Relaxed structures: Cr(110) on LiF(001) (rock salt structure)

The metal film is strained to fit the substrate, and the learned potential PET-MAD placed it. DFT then relaxed the substrate's upper half and the film's two nearest planes, with the rest of the film rigid.

The substrate's slab alone (45 F and 45 Li atoms), relaxed in r2SCAN+rVV10:
90
Lattice="-8.4285 0 0 -2.8095 -8.4285 0 0 0 27.7481" pbc="T T F"
F -9.834 -7.022 5.5
F -7.024 -7.022 5.5
F -4.215 -7.022 5.5
F -7.024 -4.212 5.5
F -4.215 -4.212 5.5
F -1.405 -4.212 5.5
F -7.024 -1.403 5.5
F -4.215 -1.403 5.5
F -1.405 -1.403 5.5
Li -8.428 -8.426 5.559
Li -5.619 -8.426 5.559
Li -2.809 -8.426 5.559
Li -8.428 -5.616 5.559
Li -5.619 -5.616 5.559
Li -2.809 -5.616 5.559
Li -8.428 -2.807 5.559
Li -5.619 -2.807 5.559
Li -2.809 -2.807 5.559
F -8.428 -8.427 7.512
F -5.619 -8.427 7.512
F -2.809 -8.427 7.512
Li -9.833 -7.022 7.5
Li -7.023 -7.022 7.5
Li -4.214 -7.022 7.5
F -8.428 -5.617 7.512
F -5.619 -5.617 7.512
F -2.809 -5.617 7.512
Li -7.023 -4.212 7.5
Li -4.214 -4.212 7.5
Li -1.404 -4.212 7.5
F -8.428 -2.808 7.512
F -5.619 -2.808 7.512
F -2.809 -2.808 7.512
Li -7.023 -1.403 7.5
Li -4.214 -1.403 7.5
Li -1.404 -1.403 7.5
F -9.833 -7.024 9.497
F -7.024 -7.024 9.497
F -4.214 -7.024 9.497
Li -8.428 -5.619 9.497
Li -5.619 -5.619 9.497
Li -2.809 -5.619 9.497
F -7.024 -4.214 9.497
F -4.214 -4.214 9.497
F -1.405 -4.214 9.497
Li -8.428 -2.809 9.497
Li -5.619 -2.809 9.497
Li -2.809 -2.809 9.497
F -7.024 -1.405 9.497
F -4.214 -1.405 9.497
F -1.405 -1.405 9.497
Li -5.619 0 9.497
Li -2.809 0 9.497
Li 0 0 9.497
Li -9.836 -7.027 11.489
Li -7.027 -7.027 11.489
Li -4.217 -7.027 11.489
F -8.431 -5.622 11.477
F -5.622 -5.622 11.477
F -2.812 -5.622 11.477
Li -7.027 -4.217 11.489
Li -4.217 -4.217 11.489
Li -1.407 -4.217 11.489
F -8.431 -2.812 11.477
F -5.622 -2.812 11.477
F -2.812 -2.812 11.477
Li -7.027 -1.408 11.489
Li -4.217 -1.408 11.489
Li -1.408 -1.408 11.489
F -5.622 -0.003 11.477
F -2.812 -0.003 11.477
F -0.003 -0.003 11.477
Li -8.433 -5.621 13.426
Li -5.623 -5.621 13.426
Li -2.814 -5.621 13.426
Li -8.433 -2.811 13.426
Li -5.623 -2.811 13.426
Li -2.814 -2.811 13.426
Li -5.623 -0.002 13.426
Li -2.814 -0.002 13.426
Li -0.004 -0.002 13.426
F -9.835 -7.03 13.485
F -7.026 -7.03 13.485
F -4.216 -7.03 13.485
F -7.026 -4.221 13.485
F -4.216 -4.221 13.485
F -1.407 -4.221 13.485
F -7.026 -1.411 13.485
F -4.216 -1.411 13.485
F -1.407 -1.411 13.485

The strained film alone (48 Cr atoms), relaxed in r2SCAN+rVV10:
48
Lattice="-8.4285 0 0 -2.8095 -8.4285 0 0 0 27.7481" pbc="T T F"
Cr -9.333 -7.777 15.733
Cr -6.992 -7.075 15.733
Cr -4.65 -6.372 15.733
Cr -2.309 -5.67 15.733
Cr -8.396 -4.968 15.733
Cr -6.055 -4.265 15.733
Cr -3.714 -3.563 15.733
Cr -1.373 -2.861 15.733
Cr -7.46 -2.158 15.733
Cr -5.119 -1.456 15.733
Cr -2.777 -0.754 15.733
Cr -0.436 -0.051 15.733
Cr -5.118 -7.777 17.838
Cr -2.777 -7.074 17.838
Cr -8.864 -6.372 17.838
Cr -6.523 -5.67 17.838
Cr -4.182 -4.967 17.838
Cr -1.841 -4.265 17.838
Cr -7.928 -3.563 17.838
Cr -5.587 -2.86 17.838
Cr -3.245 -2.158 17.838
Cr -0.904 -1.456 17.838
Cr -6.991 -0.753 17.838
Cr -4.65 -0.051 17.838
Cr -9.333 -7.777 19.95
Cr -6.991 -7.074 19.949
Cr -4.65 -6.372 19.95
Cr -2.309 -5.67 19.949
Cr -8.396 -4.967 19.95
Cr -6.055 -4.265 19.949
Cr -3.714 -3.563 19.95
Cr -1.372 -2.86 19.949
Cr -7.46 -2.158 19.95
Cr -5.118 -1.456 19.949
Cr -2.777 -0.753 19.95
Cr -0.436 -0.051 19.949
Cr -5.118 -7.777 22.032
Cr -2.777 -7.074 22.032
Cr -8.864 -6.372 22.032
Cr -6.523 -5.67 22.032
Cr -4.182 -4.967 22.032
Cr -1.841 -4.265 22.032
Cr -7.928 -3.563 22.032
Cr -5.587 -2.86 22.032
Cr -3.245 -2.158 22.032
Cr -0.904 -1.456 22.032
Cr -6.991 -0.753 22.032
Cr -4.65 -0.051 22.032
